Relaxed structures from a DFT study of Fe on Co's site at the prismatic ⟨a⟩ edge dislocation in Co (P63/mmc)

They can include metastable forms and reference structures, such as a clean host or a free molecule. Learned potentials proposed many of the starting structures, and made any amorphous part.

The defect in the dipole's cell (Co647Fe, net moment 1073.7 μB), relaxed in RPBE with the first 414 atoms held:
648
Lattice="34.2018 0 0 1.196 26.1624 0 0 0 8.156" pbc="T T T"
Co 28.325 1.156 0.001
Co 30.947 1.248 0.001
Co 17.907 1.325 0.001
Co 15.282 1.448 0.001
Co 33.582 1.363 0.001
Co 2.027 1.491 0.001
Co 4.681 1.609 0.001
Co 12.645 1.569 0.001
Co 7.336 1.68 0.001
Co 10.004 1.654 0.001
Co 21.863 3.33 0.001
Co 24.433 3.286 0.001
Co 27.003 3.29 0.001
Co 29.584 3.343 0.001
Co 19.279 3.416 0.001
Co 32.184 3.433 0.001
Co 0.604 3.548 0.001
Co 16.681 3.523 0.001
Co 14.055 3.643 0.001
Co 3.256 3.677 0.001
Co 5.948 3.788 0.001
Co 8.689 3.794 0.001
Co 11.393 3.764 0.001
Co 20.625 5.539 0.001
Co 23.17 5.476 0.001
Co 25.712 5.454 0
Co 28.258 5.478 0
Co 30.814 5.542 0
Co 18.069 5.632 0.001
Co 33.387 5.639 0
Co 15.489 5.74 0.001
Co 1.791 5.756 0
Co 4.462 5.893 0
Co 12.86 5.859 0.001
Co 7.307 5.96 0.001
Co 10.089 5.976 0.001
Co 24.451 7.643 0
Co 26.961 7.641 0
Co 21.945 7.691 0.001
Co 29.471 7.686 0
Co 19.448 7.778 0.001
Co 31.973 7.774 0
Co 16.964 7.889 0.001
Co 34.456 7.896 0.001
Co 14.511 8.026 0.001
Co 2.693 8.055 0.001
Co 12.108 8.194 0.001
Co 5.075 8.252 0.001
Co 7.418 8.374 0.002
Co 9.756 8.363 0.001
Co 33.101 10.05 0.001
Co 1.332 10.203 0.001
Co 15.864 10.191 0.001
Co 13.442 10.341 0.001
Co 3.75 10.373 0.001
Co 6.172 10.517 0.001
Co 11.025 10.488 0.001
Co 8.597 10.565 0.001
Co 34.24 12.359 0.001
Co 2.466 12.515 0.001
Co 14.72 12.501 0.001
Co 4.905 12.645 0.001
Co 12.286 12.629 0.001
Co 7.365 12.718 0.001
Co 9.833 12.71 0.001
Co 1.202 14.665 0.001
Co 3.648 14.791 0.001
Co 13.531 14.785 0.001
Co 6.114 14.875 0.001
Co 8.594 14.902 0.001
Co 11.071 14.87 0.001
Co 2.369 16.935 0.001
Co 4.845 17.024 0.001
Co 12.322 17.026 0.001
Co 7.337 17.072 0.001
Co 9.833 17.072 0.001
Co 1.031 19.062 0.001
Co 3.535 19.158 0.001
Co 6.054 19.223 0.001
Co 8.577 19.248 0.001
Co 11.097 19.229 0.001
Co 13.61 19.169 0.001
Co 2.163 21.256 0.001
Co 4.732 21.344 0.001
Co 14.95 21.284 0.001
Co 7.291 21.399 0.001
Co 9.845 21.406 0.001
Co 12.396 21.365 0.001
Co 34.966 23.315 0.001
Co 3.377 23.429 0.001
Co 5.975 23.517 0.001
Co 11.141 23.542 0.001
Co 13.726 23.47 0.001
Co 8.561 23.56 0.001
Co 17.711 25.425 0.001
Co 33.546 25.354 0.001
Co 1.986 25.481 0.001
Co 15.089 25.548 0.001
Co 4.62 25.599 0.001
Co 12.473 25.646 0.001
Co 7.243 25.683 0.001
Co 9.857 25.705 0.001
Co 29.657 0.562 2.04
Co 16.566 0.744 2.04
Co 32.291 0.679 2.04
Co 0.731 0.806 2.04
Co 3.376 0.924 2.04
Co 13.939 0.867 2.04
Co 6.025 1.021 2.04
Co 8.662 1.047 2.04
Co 11.309 0.97 2.04
Co 23.138 2.623 2.04
Co 25.718 2.604 2.04
Co 28.304 2.644 2.04
Co 20.552 2.698 2.04
Co 30.901 2.732 2.04
Co 17.96 2.802 2.04
Co 33.513 2.845 2.04
Co 15.352 2.922 2.04
Co 1.942 2.969 2.04
Co 12.724 3.042 2.04
Co 4.597 3.087 2.04
Co 10.064 3.137 2.04
Co 7.308 3.195 2.04
Co 21.884 4.802 2.04
Co 24.435 4.759 2.039
Co 26.988 4.764 2.04
Co 29.547 4.817 2.04
Co 19.329 4.884 2.04
Co 32.116 4.905 2.04
Co 0.498 5.011 2.04
Co 16.766 4.986 2.04
Co 3.113 5.12 2.04
Co 14.178 5.092 2.04
Co 5.794 5.2 2.04
Co 8.76 5.176 2.04
Co 11.54 5.184 2.04
Co 23.183 6.936 2.039
Co 25.704 6.915 2.039
Co 28.227 6.94 2.039
Co 20.671 6.998 2.04
Co 30.746 7.003 2.039
Co 18.172 7.089 2.04
Co 33.251 7.098 2.04
Co 1.523 7.213 2.04
Co 15.695 7.195 2.04
Co 3.937 7.349 2.04
Co 13.263 7.314 2.04
Co 10.896 7.438 2.04
Co 6.281 7.463 2.041
Co 8.582 7.479 2.041
Co 31.914 9.225 2.04
Co 17.037 9.339 2.04
Co 34.367 9.346 2.04
Co 2.593 9.495 2.04
Co 14.605 9.47 2.04
Co 12.192 9.616 2.04
Co 5.001 9.655 2.04
Co 9.791 9.741 2.04
Co 7.399 9.761 2.041
Co 33.081 11.494 2.04
Co 1.31 11.644 2.04
Co 15.879 11.634 2.04
Co 3.734 11.798 2.04
Co 13.454 11.774 2.04
Co 6.161 11.919 2.04
Co 11.028 11.897 2.04
Co 8.596 11.958 2.04
Co 34.246 13.8 2.04
Co 14.705 13.942 2.04
Co 2.472 13.952 2.04
Co 4.911 14.076 2.04
Co 7.362 14.142 2.04
Co 9.819 14.136 2.04
Co 12.267 14.062 2.04
Co 1.183 16.109 2.04
Co 3.635 16.233 2.04
Co 13.528 16.227 2.04
Co 6.105 16.314 2.04
Co 8.584 16.34 2.04
Co 11.061 16.309 2.04
Co 2.308 18.386 2.04
Co 4.811 18.475 2.04
Co 7.321 18.523 2.04
Co 9.83 18.522 2.04
Co 12.336 18.475 2.04
Co 35.093 20.521 2.04
Co 3.465 20.619 2.04
Co 13.654 20.628 2.04
Co 6.022 20.685 2.04
Co 8.568 20.71 2.04
Co 11.11 20.689 2.04
Co 33.674 22.612 2.04
Co 2.094 22.727 2.04
Co 4.695 22.818 2.04
Co 12.416 22.836 2.04
Co 14.999 22.752 2.04
Co 7.276 22.873 2.04
Co 9.846 22.879 2.04
Co 32.25 24.669 2.04
Co 16.37 24.843 2.04
Co 34.897 24.797 2.04
Co 3.33 24.912 2.04
Co 5.953 25.005 2.04
Co 8.555 25.049 2.04
Co 11.148 25.03 2.04
Co 13.756 24.95 2.04
Co 28.325 1.156 4.079
Co 30.947 1.248 4.079
Co 17.907 1.325 4.079
Co 15.282 1.448 4.079
Co 33.582 1.363 4.079
Co 2.027 1.491 4.079
Co 4.681 1.609 4.079
Co 12.645 1.569 4.079
Co 7.336 1.68 4.079
Co 10.004 1.654 4.079
Co 21.863 3.33 4.079
Co 24.433 3.286 4.079
Co 27.003 3.29 4.079
Co 29.584 3.343 4.079
Co 19.279 3.416 4.079
Co 32.184 3.433 4.079
Co 0.604 3.548 4.078
Co 16.681 3.523 4.079
Co 14.055 3.643 4.079
Co 3.256 3.677 4.079
Co 5.948 3.788 4.079
Co 8.689 3.794 4.079
Co 11.393 3.764 4.079
Co 20.625 5.539 4.079
Co 23.17 5.476 4.079
Co 25.712 5.454 4.078
Co 28.258 5.478 4.078
Co 30.814 5.542 4.078
Co 18.069 5.632 4.079
Co 33.387 5.639 4.078
Co 15.489 5.74 4.079
Co 1.791 5.756 4.078
Co 4.462 5.893 4.078
Co 12.86 5.859 4.079
Co 7.307 5.96 4.079
Co 10.089 5.976 4.079
Co 24.451 7.643 4.078
Co 26.961 7.641 4.078
Co 21.945 7.691 4.079
Co 29.471 7.686 4.078
Co 19.448 7.778 4.079
Co 31.973 7.774 4.078
Co 16.964 7.889 4.079
Co 34.456 7.897 4.079
Co 14.511 8.026 4.079
Co 2.693 8.055 4.079
Co 12.108 8.194 4.079
Co 5.075 8.252 4.079
Co 7.418 8.374 4.08
Co 9.756 8.363 4.079
Co 33.101 10.05 4.079
Co 1.332 10.203 4.079
Co 15.864 10.191 4.079
Co 13.442 10.341 4.079
Co 3.75 10.373 4.079
Co 6.172 10.517 4.079
Co 11.025 10.488 4.079
Co 8.597 10.565 4.079
Co 34.24 12.359 4.079
Co 2.466 12.515 4.079
Co 14.72 12.501 4.079
Co 4.905 12.645 4.079
Co 12.286 12.629 4.079
Co 7.365 12.718 4.079
Co 9.833 12.71 4.079
Co 1.202 14.665 4.079
Co 3.648 14.791 4.079
Co 13.531 14.785 4.079
Co 6.114 14.875 4.079
Co 8.594 14.902 4.079
Co 11.071 14.87 4.079
Co 2.369 16.935 4.079
Co 4.845 17.024 4.079
Co 12.322 17.026 4.079
Co 7.337 17.072 4.079
Co 9.833 17.072 4.079
Co 1.031 19.062 4.079
Co 3.535 19.158 4.079
Co 6.054 19.223 4.079
Co 8.577 19.248 4.079
Co 11.097 19.229 4.079
Co 13.61 19.169 4.079
Co 2.163 21.256 4.079
Co 4.732 21.344 4.079
Co 14.95 21.284 4.079
Co 7.291 21.399 4.079
Co 9.845 21.406 4.079
Co 12.396 21.365 4.079
Co 34.966 23.315 4.079
Co 3.377 23.429 4.079
Co 5.975 23.517 4.079
Co 11.141 23.542 4.079
Co 13.726 23.47 4.079
Co 8.561 23.56 4.079
Co 17.711 25.425 4.079
Co 33.546 25.354 4.079
Co 1.986 25.481 4.079
Co 15.089 25.548 4.079
Co 4.62 25.599 4.079
Co 12.473 25.646 4.079
Co 7.243 25.683 4.079
Co 9.857 25.705 4.079
Co 29.657 0.562 6.118
Co 16.566 0.744 6.118
Co 32.291 0.679 6.118
Co 0.731 0.806 6.118
Co 3.376 0.924 6.118
Co 13.939 0.867 6.118
Co 6.025 1.021 6.118
Co 8.662 1.047 6.118
Co 11.309 0.97 6.118
Co 23.138 2.623 6.118
Co 25.718 2.604 6.118
Co 28.304 2.644 6.118
Co 20.552 2.698 6.118
Co 30.901 2.732 6.118
Co 17.96 2.802 6.118
Co 33.513 2.845 6.118
Co 15.352 2.922 6.118
Co 1.942 2.969 6.118
Co 12.724 3.042 6.118
Co 4.597 3.087 6.118
Co 10.064 3.137 6.118
Co 7.308 3.195 6.118
Co 21.884 4.802 6.118
Co 24.435 4.759 6.117
Co 26.988 4.764 6.118
Co 29.547 4.817 6.118
Co 19.329 4.884 6.118
Co 32.116 4.905 6.118
Co 0.498 5.011 6.118
Co 16.766 4.986 6.118
Co 3.113 5.12 6.118
Co 14.178 5.092 6.118
Co 5.794 5.2 6.118
Co 8.76 5.176 6.118
Co 11.54 5.184 6.118
Co 23.183 6.936 6.117
Co 25.704 6.915 6.117
Co 28.227 6.94 6.117
Co 20.671 6.998 6.118
Co 30.746 7.003 6.117
Co 18.172 7.089 6.118
Co 33.251 7.098 6.118
Co 1.523 7.213 6.118
Co 15.695 7.195 6.118
Co 3.937 7.349 6.118
Co 13.263 7.314 6.118
Co 10.896 7.438 6.118
Co 6.281 7.463 6.119
Co 8.582 7.479 6.119
Co 31.914 9.225 6.118
Co 17.037 9.339 6.118
Co 34.367 9.346 6.118
Co 2.593 9.495 6.118
Co 14.605 9.47 6.118
Co 12.192 9.616 6.118
Co 5.001 9.655 6.118
Co 9.791 9.741 6.118
Co 7.399 9.761 6.119
Co 33.081 11.494 6.118
Co 1.31 11.644 6.118
Co 15.879 11.634 6.118
Co 3.734 11.798 6.118
Co 13.454 11.774 6.118
Co 6.161 11.919 6.118
Co 11.028 11.897 6.118
Co 8.596 11.958 6.118
Co 34.246 13.8 6.118
Co 14.705 13.942 6.118
Co 2.472 13.952 6.118
Co 4.911 14.076 6.118
Co 7.362 14.142 6.118
Co 9.819 14.136 6.118
Co 12.267 14.062 6.118
Co 1.183 16.109 6.118
Co 3.635 16.233 6.118
Co 13.528 16.227 6.118
Co 6.105 16.314 6.118
Co 8.584 16.34 6.118
Co 11.061 16.309 6.118
Co 2.308 18.386 6.118
Co 4.811 18.475 6.118
Co 7.321 18.523 6.118
Co 9.83 18.522 6.118
Co 12.336 18.475 6.118
Co 35.093 20.521 6.118
Co 3.465 20.619 6.118
Co 13.654 20.628 6.118
Co 6.022 20.685 6.118
Co 8.568 20.71 6.118
Co 11.11 20.689 6.118
Co 33.674 22.612 6.118
Co 2.094 22.727 6.118
Co 4.695 22.818 6.118
Co 12.416 22.836 6.118
Co 14.999 22.752 6.118
Co 7.276 22.873 6.118
Co 9.846 22.879 6.118
Co 32.25 24.669 6.118
Co 16.37 24.843 6.118
Co 34.897 24.797 6.118
Co 3.33 24.912 6.118
Co 5.953 25.005 6.118
Co 8.555 25.049 6.118
Co 11.148 25.03 6.118
Co 13.756 24.95 6.118
Co 23.13 1.137 0.001
Co 25.724 1.115 0.001
Co 20.52 1.219 0.001
Co 25.699 9.822 -0.001
Co 28.178 9.847 0
Co 20.754 9.94 0
Co 23.221 9.855 0
Co 30.648 9.928 0
Co 18.301 10.057 0.001
Co 26.921 12.019 -0.001
Co 22.015 12.103 0
Co 29.372 12.085 -0.001
Co 19.578 12.227 0
Co 31.811 12.206 0
Co 17.148 12.364 0.001
Co 30.549 14.361 -0.001
Co 18.405 14.536 0
Co 32.973 14.515 0.001
Co 15.974 14.668 0
Co 26.877 16.405 0.002
Co 22.098 16.555 0.006
Co 31.69 16.664 0
Co 17.248 16.829 0
Co 34.118 16.813 0.001
Co 14.795 16.941 0.001
Co 28.008 18.697 0.002
Co 21.024 18.856 0.003
Co 32.761 18.947 0
Co 18.588 18.973 0
Co 16.11 19.079 0.001
Co 22.734 20.988 0.001
Co 25.504 21 0.005
Co 28.473 20.964 0
Co 31.162 21.04 0.001
Co 33.78 21.149 0.001
Co 17.513 21.182 0
Co 26.965 22.972 0
Co 21.55 23.13 -0.001
Co 29.677 23.073 0.001
Co 18.924 23.247 0
Co 32.334 23.191 0.001
Co 16.318 23.367 0.001
Co 25.615 25.121 0
Co 28.253 25.142 0
Co 22.965 25.201 0
Co 30.9 25.236 0.001
Co 20.336 25.303 0
Co 21.803 0.523 2.039
Co 24.421 0.462 2.04
Co 27.035 0.48 2.04
Co 19.187 0.622 2.04
Co 21.959 9.14 2.039
Co 24.448 9.091 2.039
Co 26.945 9.091 2.039
Co 29.438 9.137 2.039
Co 19.488 9.228 2.04
Co 23.211 11.294 2.038
Co 25.688 11.26 2.038
Co 28.169 11.286 2.038
Co 20.751 11.382 2.039
Co 30.635 11.368 2.039
Co 18.31 11.502 2.039
Co 24.449 13.448 2.037
Co 26.917 13.443 2.037
Co 21.997 13.539 2.038
Co 29.377 13.514 2.038
Co 31.818 13.644 2.039
Co 19.564 13.67 2.039
Co 17.136 13.807 2.039
Co 25.689 15.589 2.035
Co 28.114 15.641 2.037
Co 23.254 15.667 2.036
Co 20.844 15.833 2.038
Co 30.536 15.783 2.039
Co 18.421 15.98 2.039
Co 32.952 15.956 2.039
Co 15.983 16.113 2.039
Fe 24.558 17.818 2.034
Co 26.886 17.79 2.036
Co 29.226 17.899 2.037
Co 22.198 17.988 2.037
Co 19.78 18.145 2.038
Co 31.595 18.103 2.039
Co 17.322 18.28 2.039
Co 34.031 18.263 2.04
Co 14.835 18.39 2.04
Co 24.156 20.209 2.038
Co 26.942 20.202 2.039
Co 21.414 20.317 2.038
Co 29.804 20.265 2.039
Co 18.788 20.429 2.039
Co 32.485 20.405 2.04
Co 16.21 20.536 2.039
Co 22.878 22.415 2.038
Co 25.582 22.382 2.038
Co 28.321 22.373 2.039
Co 20.219 22.528 2.039
Co 31.018 22.482 2.04
Co 17.596 22.646 2.039
Co 24.27 24.52 2.039
Co 26.941 24.487 2.039
Co 21.628 24.604 2.039
Co 29.595 24.551 2.04
Co 18.994 24.722 2.039
Co 23.13 1.137 4.079
Co 25.724 1.115 4.079
Co 20.52 1.219 4.079
Co 25.699 9.822 4.077
Co 28.178 9.847 4.078
Co 20.754 9.94 4.078
Co 23.221 9.855 4.078
Co 30.648 9.928 4.078
Co 18.301 10.057 4.079
Co 24.464 12.025 4.078
Co 26.921 12.019 4.077
Co 22.015 12.103 4.077
Co 29.372 12.085 4.078
Co 19.578 12.227 4.078
Co 31.811 12.206 4.078
Co 17.148 12.364 4.079
Co 25.687 14.201 4.075
Co 28.12 14.243 4.077
Co 23.256 14.263 4.075
Co 20.831 14.397 4.078
Co 30.549 14.361 4.078
Co 18.405 14.536 4.078
Co 32.973 14.515 4.079
Co 15.974 14.668 4.079
Co 24.492 16.414 4.094
Co 26.877 16.405 4.069
Co 29.28 16.503 4.078
Co 22.098 16.555 4.066
Co 19.682 16.7 4.079
Co 31.69 16.664 4.078
Co 17.248 16.829 4.078
Co 34.118 16.813 4.079
Co 14.795 16.941 4.079
Co 23.39 18.738 4.114
Co 25.706 18.701 4.108
Co 28.008 18.697 4.069
Co 30.35 18.81 4.079
Co 21.024 18.855 4.071
Co 32.761 18.947 4.079
Co 18.589 18.973 4.077
Co 16.11 19.079 4.078
Co 22.735 20.988 4.074
Co 25.504 21 4.071
Co 28.474 20.965 4.078
Co 31.162 21.04 4.078
Co 20.099 21.076 4.079
Co 33.78 21.149 4.079
Co 17.513 21.182 4.079
Co 24.207 23.038 4.078
Co 26.965 22.972 4.078
Co 21.55 23.13 4.078
Co 29.677 23.073 4.078
Co 18.924 23.247 4.079
Co 32.334 23.191 4.079
Co 16.318 23.367 4.079
Co 25.615 25.12 4.078
Co 28.253 25.142 4.079
Co 22.965 25.201 4.078
Co 30.9 25.236 4.079
Co 20.336 25.303 4.079
Co 21.804 0.522 6.117
Co 24.421 0.461 6.117
Co 27.035 0.48 6.118
Co 19.188 0.621 6.118
Co 21.959 9.14 6.117
Co 24.448 9.092 6.117
Co 26.945 9.091 6.117
Co 29.438 9.137 6.117
Co 19.488 9.227 6.118
Co 23.211 11.295 6.116
Co 25.689 11.26 6.116
Co 28.169 11.286 6.116
Co 20.751 11.381 6.117
Co 30.635 11.369 6.117
Co 18.309 11.501 6.117
Co 26.918 13.442 6.115
Co 21.996 13.536 6.116
Co 24.45 13.453 6.115
Co 29.377 13.515 6.116
Co 31.818 13.644 6.117
Co 19.563 13.667 6.117
Co 17.135 13.807 6.117
Co 25.69 15.595 6.113
Co 28.111 15.643 6.115
Co 23.253 15.674 6.114
Co 20.841 15.828 6.116
Co 30.534 15.785 6.117
Co 18.419 15.979 6.117
Co 32.951 15.956 6.117
Co 15.982 16.113 6.117
Co 24.531 17.793 6.112
Co 26.876 17.785 6.113
Co 29.214 17.907 6.115
Co 22.168 17.965 6.114
Co 19.772 18.145 6.116
Co 31.593 18.102 6.117
Co 17.318 18.28 6.117
Co 34.029 18.263 6.118
Co 14.834 18.391 6.118
Co 24.193 20.193 6.115
Co 26.961 20.204 6.114
Co 21.421 20.305 6.116
Co 29.809 20.268 6.118
Co 18.789 20.429 6.117
Co 32.485 20.404 6.118
Co 16.21 20.536 6.117
Co 22.881 22.403 6.116
Co 25.585 22.375 6.117
Co 28.324 22.375 6.117
Co 20.222 22.524 6.117
Co 31.019 22.483 6.118
Co 17.597 22.646 6.117
Co 24.27 24.516 6.117
Co 26.94 24.486 6.117
Co 21.63 24.6 6.117
Co 29.596 24.552 6.118
Co 18.994 24.721 6.117
Co 24.492 16.414 8.133
Co 23.39 18.739 8.112
Co 25.706 18.702 8.118
Co 24.464 12.025 8.153
Co 25.687 14.201 8.154
Co 28.12 14.243 8.153
Co 23.256 14.263 8.154
Co 20.831 14.397 8.154
Co 29.28 16.503 8.153
Co 19.682 16.7 8.153
Co 30.35 18.81 8.154
Co 20.099 21.076 8.154
Co 24.207 23.038 8.155
